Relaxed structures from a DFT study of MeSH adsorbed on Co(0001), with a full layer of H in fcc hollows

They can include metastable forms and reference structures, such as a clean host or a free molecule. Learned potentials proposed many of the starting structures, and made any amorphous part.

A slab (CCo64H20S, net moment 115.7 μB), relaxed in r2SCAN+rVV10 with the first 32 atoms held:
86
Lattice="9.8533 0 0 -4.9267 8.5332 0 0 0 28" pbc="T T F"
Co 0 1.422 5
Co 2.463 1.422 5
Co 4.927 1.422 5
Co 7.39 1.422 5
Co -1.232 3.555 5
Co 1.232 3.555 5
Co 3.695 3.555 5
Co 6.158 3.555 5
Co -2.463 5.689 5
Co 0 5.689 5
Co 2.463 5.689 5
Co 4.927 5.689 5
Co -3.695 7.822 5
Co -1.232 7.822 5
Co 1.232 7.822 5
Co 3.695 7.822 5
Co 1.232 0.711 7.001
Co 3.695 0.711 7.001
Co 6.158 0.711 7.001
Co 8.622 0.711 7.001
Co 0 2.844 7.001
Co 2.463 2.844 7.001
Co 4.927 2.844 7.001
Co 7.39 2.844 7.001
Co -1.232 4.978 7.001
Co 1.232 4.978 7.001
Co 3.695 4.978 7.001
Co 6.158 4.978 7.001
Co -2.463 7.111 7.001
Co 0 7.111 7.001
Co 2.463 7.111 7.001
Co 4.927 7.111 7.001
Co 1.208 3.569 9.049
Co -1.255 7.835 9.049
Co 3.67 7.836 9.05
Co -0.022 1.434 9.055
Co 2.438 1.434 9.056
Co 4.904 1.437 9.053
Co 7.366 1.437 9.053
Co -1.257 3.569 9.051
Co 3.672 3.569 9.053
Co 6.134 3.569 9.053
Co -2.488 5.701 9.052
Co -0.024 5.702 9.054
Co 2.44 5.702 9.055
Co 4.903 5.701 9.053
Co -3.719 7.838 9.055
Co 1.208 7.836 9.055
Co 1.208 0.723 11.042
Co 3.682 0.728 11.031
Co 6.136 0.721 11.036
Co 8.589 0.728 11.033
Co -0.033 2.863 11.027
Co 2.449 2.864 11.032
Co 4.899 2.856 11.037
Co 7.37 2.856 11.035
Co -1.255 4.993 11.034
Co 1.211 4.989 11.037
Co 3.67 4.991 11.037
Co 6.135 4.996 11.038
Co -2.485 7.113 11.03
Co -0.025 7.124 11.037
Co 2.442 7.125 11.037
Co 4.903 7.114 11.03
H 1.209 2.178 11.928
H -2.452 8.525 11.929
H 4.875 8.529 11.933
H 4.907 0.011 11.965
H 7.372 0.013 11.968
H 3.666 2.138 11.971
H 6.138 2.146 11.957
H 8.609 2.139 11.967
H -0.022 4.279 11.958
H 2.445 4.277 11.97
H 4.908 4.279 11.96
H 7.37 4.277 11.959
H -1.252 6.409 11.965
H 1.211 6.411 11.96
H 3.675 6.409 11.964
H 6.14 6.423 11.97
H 0.102 2.838 14.038
H 2.382 1.586 14.441
S 1.299 0.808 14.604
H -0.876 1.662 14.926
C 0.102 2.139 14.874
H 0.296 2.661 15.808

A slab (CCo64H20S, net moment 115.7 μB), relaxed in r2SCAN+rVV10 with the first 32 atoms held:
86
Lattice="9.8533 0 0 -4.9267 8.5332 0 0 0 28" pbc="T T F"
Co 0 1.422 5
Co 2.463 1.422 5
Co 4.927 1.422 5
Co 7.39 1.422 5
Co -1.232 3.555 5
Co 1.232 3.555 5
Co 3.695 3.555 5
Co 6.158 3.555 5
Co -2.463 5.689 5
Co 0 5.689 5
Co 2.463 5.689 5
Co 4.927 5.689 5
Co -3.695 7.822 5
Co -1.232 7.822 5
Co 1.232 7.822 5
Co 3.695 7.822 5
Co 1.232 0.711 7.001
Co 3.695 0.711 7.001
Co 6.158 0.711 7.001
Co 8.622 0.711 7.001
Co 0 2.844 7.001
Co 2.463 2.844 7.001
Co 4.927 2.844 7.001
Co 7.39 2.844 7.001
Co -1.232 4.978 7.001
Co 1.232 4.978 7.001
Co 3.695 4.978 7.001
Co 6.158 4.978 7.001
Co -2.463 7.111 7.001
Co 0 7.111 7.001
Co 2.463 7.111 7.001
Co 4.927 7.111 7.001
Co 1.207 3.57 9.049
Co -1.256 7.836 9.05
Co 3.67 7.836 9.048
Co -0.023 1.435 9.055
Co 2.437 1.435 9.055
Co 4.903 1.437 9.053
Co 7.365 1.438 9.053
Co -1.258 3.57 9.053
Co 3.671 3.569 9.053
Co 6.134 3.569 9.053
Co -2.488 5.702 9.053
Co -0.025 5.702 9.055
Co 2.439 5.703 9.054
Co 4.903 5.701 9.052
Co -3.719 7.838 9.055
Co 1.207 7.837 9.055
Co 1.21 0.724 11.04
Co 3.681 0.729 11.031
Co 6.136 0.721 11.036
Co 8.586 0.731 11.033
Co -0.034 2.865 11.032
Co 2.449 2.864 11.03
Co 4.897 2.857 11.037
Co 7.371 2.855 11.036
Co -1.253 4.993 11.035
Co 1.209 4.99 11.038
Co 3.671 4.989 11.033
Co 6.132 4.996 11.038
Co -2.486 7.115 11.034
Co -0.025 7.125 11.037
Co 2.439 7.127 11.037
Co 4.904 7.114 11.025
H 1.211 2.181 11.929
H -2.454 8.527 11.935
H 4.876 8.53 11.923
H 4.907 0.012 11.963
H 7.372 0.013 11.97
H 3.665 2.139 11.971
H 6.136 2.147 11.955
H 8.61 2.139 11.974
H -0.021 4.277 11.965
H 2.445 4.279 11.965
H 4.907 4.279 11.963
H 7.367 4.278 11.956
H -1.253 6.412 11.967
H 1.211 6.412 11.96
H 3.673 6.407 11.954
H 6.14 6.423 11.97
H 4.595 7.381 14.039
H -0.061 1.434 14.437
S 1.074 0.738 14.612
H -3.801 6.935 14.937
C 5.235 7.652 14.878
H 4.672 7.631 15.808

A slab (CCo64H20S, net moment 115.7 μB), relaxed in r2SCAN+rVV10 with the first 32 atoms held:
86
Lattice="9.8533 0 0 -4.9267 8.5332 0 0 0 28" pbc="T T F"
Co 0 1.422 5
Co 2.463 1.422 5
Co 4.927 1.422 5
Co 7.39 1.422 5
Co -1.232 3.555 5
Co 1.232 3.555 5
Co 3.695 3.555 5
Co 6.158 3.555 5
Co -2.463 5.689 5
Co 0 5.689 5
Co 2.463 5.689 5
Co 4.927 5.689 5
Co -3.695 7.822 5
Co -1.232 7.822 5
Co 1.232 7.822 5
Co 3.695 7.822 5
Co 1.232 0.711 7.001
Co 3.695 0.711 7.001
Co 6.158 0.711 7.001
Co 8.622 0.711 7.001
Co 0 2.844 7.001
Co 2.463 2.844 7.001
Co 4.927 2.844 7.001
Co 7.39 2.844 7.001
Co -1.232 4.978 7.001
Co 1.232 4.978 7.001
Co 3.695 4.978 7.001
Co 6.158 4.978 7.001
Co -2.463 7.111 7.001
Co 0 7.111 7.001
Co 2.463 7.111 7.001
Co 4.927 7.111 7.001
Co 6.134 3.57 9.049
Co -1.256 7.836 9.049
Co 3.671 7.836 9.048
Co -0.023 1.438 9.052
Co 2.438 1.438 9.053
Co 4.904 1.435 9.054
Co 7.364 1.435 9.055
Co -1.255 3.57 9.053
Co 1.207 3.57 9.053
Co 3.669 3.57 9.053
Co -2.487 5.703 9.055
Co -0.024 5.702 9.054
Co 2.438 5.702 9.053
Co 4.902 5.702 9.055
Co -3.719 7.837 9.054
Co 1.208 7.838 9.055
Co 1.21 0.723 11.033
Co 3.66 0.732 11.031
Co 6.135 0.725 11.04
Co 8.606 0.73 11.027
Co -0.028 2.857 11.037
Co 2.444 2.854 11.037
Co 4.89 2.865 11.031
Co 7.375 2.864 11.031
Co -1.257 4.992 11.036
Co 1.207 4.998 11.038
Co 3.674 4.994 11.035
Co 6.136 4.989 11.038
Co -2.486 7.126 11.038
Co -0.023 7.113 11.03
Co 2.44 7.114 11.034
Co 4.902 7.123 11.035
H 6.135 2.181 11.926
H -0.053 8.529 11.924
H 2.471 8.527 11.929
H 2.443 0.013 11.965
H 9.835 0.011 11.956
H 1.209 2.146 11.957
H 3.685 2.139 11.977
H 8.591 2.139 11.97
H -0.02 4.279 11.96
H 2.441 4.278 11.955
H 4.906 4.277 11.966
H 7.37 4.278 11.968
H -1.252 6.411 11.964
H 1.215 6.424 11.976
H 3.674 6.413 11.967
H 6.137 6.412 11.961
H 8.531 0.812 14.071
S 6.167 0.779 14.61
H 6.323 2.113 14.644
H 3.044 7.794 14.709
C 7.911 0.341 14.833
H 8.259 0.609 15.828

A slab (CCo64H20S, net moment 115.7 μB), relaxed in r2SCAN+rVV10 with the first 32 atoms held:
86
Lattice="9.8533 0 0 -4.9267 8.5332 0 0 0 28" pbc="T T F"
Co 0 1.422 5
Co 2.463 1.422 5
Co 4.927 1.422 5
Co 7.39 1.422 5
Co -1.232 3.555 5
Co 1.232 3.555 5
Co 3.695 3.555 5
Co 6.158 3.555 5
Co -2.463 5.689 5
Co 0 5.689 5
Co 2.463 5.689 5
Co 4.927 5.689 5
Co -3.695 7.822 5
Co -1.232 7.822 5
Co 1.232 7.822 5
Co 3.695 7.822 5
Co 1.232 0.711 7.001
Co 3.695 0.711 7.001
Co 6.158 0.711 7.001
Co 8.622 0.711 7.001
Co 0 2.844 7.001
Co 2.463 2.844 7.001
Co 4.927 2.844 7.001
Co 7.39 2.844 7.001
Co -1.232 4.978 7.001
Co 1.232 4.978 7.001
Co 3.695 4.978 7.001
Co 6.158 4.978 7.001
Co -2.463 7.111 7.001
Co 0 7.111 7.001
Co 2.463 7.111 7.001
Co 4.927 7.111 7.001
Co 1.206 3.57 9.049
Co -1.256 7.836 9.049
Co 3.67 7.836 9.049
Co -0.023 1.435 9.054
Co 2.437 1.435 9.055
Co 4.902 1.438 9.051
Co 7.364 1.438 9.052
Co -1.258 3.57 9.053
Co 3.671 3.57 9.053
Co 6.134 3.571 9.052
Co -2.489 5.702 9.053
Co -0.025 5.702 9.055
Co 2.439 5.703 9.055
Co 4.902 5.702 9.053
Co -3.72 7.839 9.056
Co 1.207 7.837 9.055
Co 1.208 0.726 11.043
Co 3.68 0.727 11.027
Co 6.134 0.723 11.035
Co 8.585 0.732 11.028
Co -0.035 2.864 11.03
Co 2.444 2.866 11.031
Co 4.901 2.859 11.033
Co 7.37 2.855 11.037
Co -1.254 4.993 11.035
Co 1.209 4.989 11.038
Co 3.668 4.991 11.037
Co 6.133 4.997 11.038
Co -2.486 7.115 11.034
Co -0.026 7.125 11.037
Co 2.441 7.126 11.037
Co 4.902 7.113 11.03
H 1.211 2.181 11.933
H -2.454 8.53 11.934
H 4.871 8.528 11.923
H 4.907 0.013 11.963
H 7.368 0.014 11.964
H 3.665 2.142 11.956
H 6.136 2.146 11.958
H 8.61 2.14 11.972
H -0.022 4.279 11.963
H 2.444 4.278 11.971
H 4.906 4.279 11.96
H 7.367 4.277 11.956
H -1.253 6.412 11.967
H 1.21 6.413 11.959
H 3.675 6.41 11.965
H 6.139 6.423 11.973
H 3.534 0.813 14.066
H -3.516 7.875 14.525
S 1.174 0.663 14.595
H 2.881 2.277 14.812
C 2.887 1.189 14.858
H 3.253 0.872 15.832

A slab (CCo64H20S, net moment 114.7 μB), relaxed in r2SCAN+rVV10 with the first 32 atoms held:
86
Lattice="9.8533 0 0 -4.9267 8.5332 0 0 0 28" pbc="T T F"
Co 0 1.422 5
Co 2.463 1.422 5
Co 4.927 1.422 5
Co 7.39 1.422 5
Co -1.232 3.555 5
Co 1.232 3.555 5
Co 3.695 3.555 5
Co 6.158 3.555 5
Co -2.463 5.689 5
Co 0 5.689 5
Co 2.463 5.689 5
Co 4.927 5.689 5
Co -3.695 7.822 5
Co -1.232 7.822 5
Co 1.232 7.822 5
Co 3.695 7.822 5
Co 1.232 0.711 7.001
Co 3.695 0.711 7.001
Co 6.158 0.711 7.001
Co 8.622 0.711 7.001
Co 0 2.844 7.001
Co 2.463 2.844 7.001
Co 4.927 2.844 7.001
Co 7.39 2.844 7.001
Co -1.232 4.978 7.001
Co 1.232 4.978 7.001
Co 3.695 4.978 7.001
Co 6.158 4.978 7.001
Co -2.463 7.111 7.001
Co 0 7.111 7.001
Co 2.463 7.111 7.001
Co 4.927 7.111 7.001
Co -0.05 1.442 9.031
Co 2.475 1.44 9.032
Co 4.918 1.428 9.041
Co 7.36 1.43 9.041
Co 6.138 3.57 9.043
Co -2.49 5.697 9.038
Co -0.029 5.708 9.028
Co 2.451 5.709 9.028
Co 4.912 5.699 9.042
Co -3.713 7.811 9.024
Co 3.678 7.827 9.048
Co -1.245 3.56 9.052
Co 1.212 3.588 9.053
Co 3.668 3.56 9.053
Co -1.255 7.824 9.051
Co 1.211 7.829 9.057
H 1.212 2.197 10.174
Co 1.212 0.634 10.949
Co 3.692 0.69 11.014
Co 6.137 0.714 11.045
Co 8.587 0.693 11.008
Co 4.922 2.851 11.004
Co 7.351 2.852 11.007
Co -1.279 5.006 10.992
Co 1.212 5.05 10.965
Co 3.698 5.002 10.995
Co 6.138 4.982 11.022
Co 4.895 7.107 11.048
Co -2.473 7.109 11.055
Co -0.014 7.125 11.066
Co 2.438 7.123 11.051
Co -0.024 2.833 11.236
Co 2.442 2.836 11.24
H 9.835 0.01 11.95
H 4.906 4.267 11.933
H 7.372 4.269 11.937
H -0.054 4.356 11.889
H 2.478 4.356 11.903
H 2.443 0.016 11.957
H 4.922 0 11.992
H 3.744 2.119 11.959
H 6.139 2.134 11.957
H 8.531 2.117 11.959
H -1.241 6.407 11.98
H 1.217 6.428 11.997
H 3.664 6.409 11.97
H 6.135 6.391 11.955
H 2.436 8.532 11.972
S 1.199 2.549 13.163
H 1.165 1.404 13.882
H 1.162 4.734 14.034
C 1.158 3.758 14.517
H 0.244 3.633 15.093
H 2.043 3.646 15.139

A slab (CCo64H20S, net moment 98.6 μB), relaxed in rev-vdW-DF2 with the first 32 atoms held:
86
Lattice="9.8918 0 0 -4.9459 8.5665 0 0 0 28.1092" pbc="T T F"
Co 0 1.428 5.019
Co 2.473 1.428 5.019
Co 4.946 1.428 5.019
Co 7.419 1.428 5.019
Co -1.237 3.569 5.019
Co 1.237 3.569 5.019
Co 3.709 3.569 5.019
Co 6.182 3.569 5.019
Co -2.473 5.711 5.019
Co 0 5.711 5.019
Co 2.473 5.711 5.019
Co 4.946 5.711 5.019
Co -3.709 7.853 5.019
Co -1.237 7.853 5.019
Co 1.237 7.853 5.019
Co 3.709 7.853 5.019
Co 1.237 0.714 7.028
Co 3.709 0.714 7.028
Co 6.182 0.714 7.028
Co 8.656 0.714 7.028
Co 0 2.855 7.028
Co 2.473 2.855 7.028
Co 4.946 2.855 7.028
Co 7.419 2.855 7.028
Co -1.237 4.997 7.028
Co 1.237 4.997 7.028
Co 3.709 4.997 7.028
Co 6.182 4.997 7.028
Co -2.473 7.139 7.028
Co 0 7.139 7.028
Co 2.473 7.139 7.028
Co 4.946 7.139 7.028
Co 4.945 1.429 9.046
Co 7.417 1.429 9.046
Co -1.239 3.571 9.044
Co 1.236 3.571 9.046
Co 3.709 3.57 9.046
Co 6.181 3.57 9.049
Co -2.475 5.711 9.046
Co -0.001 5.712 9.047
Co 2.472 5.712 9.048
Co 4.945 5.711 9.047
Co -1.237 7.853 9.047
Co 1.235 7.854 9.048
Co 3.708 7.853 9.047
Co 0 1.427 9.051
Co 2.471 1.428 9.052
Co -3.711 7.854 9.051
Co 1.234 0.714 11.047
Co 3.711 0.714 11.026
Co 6.181 0.716 11.029
Co 8.651 0.714 11.026
Co -0.003 2.86 11.022
Co 2.473 2.861 11.026
Co 4.943 2.856 11.03
Co 7.417 2.857 11.028
Co -1.24 4.999 11.027
Co 1.235 4.998 11.029
Co 3.708 4.998 11.029
Co 6.181 5 11.03
Co -2.473 7.137 11.026
Co -0.002 7.14 11.03
Co 2.471 7.14 11.03
Co 4.942 7.138 11.027
H -1.236 2.14 11.945
H 1.23 2.173 11.94
H -0.007 4.286 11.948
H -2.453 8.553 11.943
H 4.915 8.557 11.947
H 4.941 0.004 11.953
H 7.415 0.005 11.953
H 3.698 2.141 11.951
H 6.178 2.146 11.952
H 2.469 4.286 11.954
H 4.941 4.287 11.952
H 7.414 4.286 11.951
H -3.714 6.436 11.952
H -1.243 6.426 11.952
H 1.232 6.427 11.952
H 3.705 6.426 11.953
H 0.056 2.808 14.071
H 2.379 1.594 14.495
S 1.3 0.784 14.631
C 0.068 2.097 14.908
H -0.906 1.595 14.957
H 0.252 2.622 15.853

A slab (CCo64H20S, net moment 100.5 μB), relaxed in vdW-DF2 with the first 32 atoms held:
86
Lattice="10.2031 0 0 -5.1016 8.8362 0 0 0 28.994" pbc="T T F"
Co 0 1.472 5.178
Co 2.55 1.472 5.178
Co 5.102 1.472 5.178
Co 7.652 1.472 5.178
Co -1.276 3.681 5.178
Co 1.276 3.681 5.178
Co 3.826 3.681 5.178
Co 6.377 3.681 5.178
Co -2.55 5.891 5.178
Co 0 5.891 5.178
Co 2.55 5.891 5.178
Co 5.102 5.891 5.178
Co -3.826 8.1 5.178
Co -1.276 8.1 5.178
Co 1.276 8.1 5.178
Co 3.826 8.1 5.178
Co 1.276 0.736 7.25
Co 3.826 0.736 7.25
Co 6.377 0.736 7.25
Co 8.928 0.736 7.25
Co 0 2.945 7.25
Co 2.55 2.945 7.25
Co 5.102 2.945 7.25
Co 7.652 2.945 7.25
Co -1.276 5.155 7.25
Co 1.276 5.155 7.25
Co 3.826 5.155 7.25
Co 6.377 5.155 7.25
Co -2.55 7.363 7.25
Co 0 7.363 7.25
Co 2.55 7.363 7.25
Co 5.102 7.363 7.25
Co -0.002 1.473 9.333
Co 2.548 1.474 9.334
Co 5.099 1.475 9.332
Co 7.649 1.475 9.331
Co -1.28 3.684 9.33
Co 1.273 3.684 9.331
Co 3.824 3.683 9.332
Co 6.374 3.683 9.333
Co -2.554 5.892 9.332
Co -0.003 5.892 9.333
Co 2.548 5.892 9.333
Co 5.099 5.892 9.332
Co -3.829 8.102 9.335
Co -1.278 8.101 9.332
Co 1.273 8.102 9.334
Co 3.823 8.101 9.332
Co 1.271 0.738 11.387
Co 3.825 0.739 11.377
Co 6.373 0.739 11.38
Co 8.92 0.738 11.376
Co 5.095 2.947 11.381
Co 7.648 2.948 11.378
Co -0.007 2.951 11.37
Co 2.549 2.951 11.375
Co -1.281 5.157 11.379
Co 1.272 5.157 11.379
Co 3.822 5.157 11.38
Co 6.373 5.159 11.38
Co -2.554 7.363 11.377
Co -0.005 7.366 11.38
Co 2.547 7.366 11.38
Co 5.096 7.363 11.377
H 5.093 0.005 12.273
H 7.645 0.006 12.273
H 1.266 2.233 12.253
H 3.813 2.211 12.273
H 6.369 2.215 12.272
H 8.924 2.211 12.267
H -0.009 4.422 12.269
H 2.542 4.422 12.274
H 5.094 4.423 12.272
H 7.644 4.422 12.272
H -1.284 6.631 12.272
H 1.267 6.631 12.271
H 3.818 6.631 12.272
H 6.369 6.637 12.272
H -2.543 8.831 12.26
H 5.076 8.834 12.262
H 0.192 2.942 14.569
S 1.278 0.83 15.199
H 2.392 1.593 15.211
H -0.926 1.757 15.27
C 0.058 2.213 15.366
H 0.146 2.69 16.339
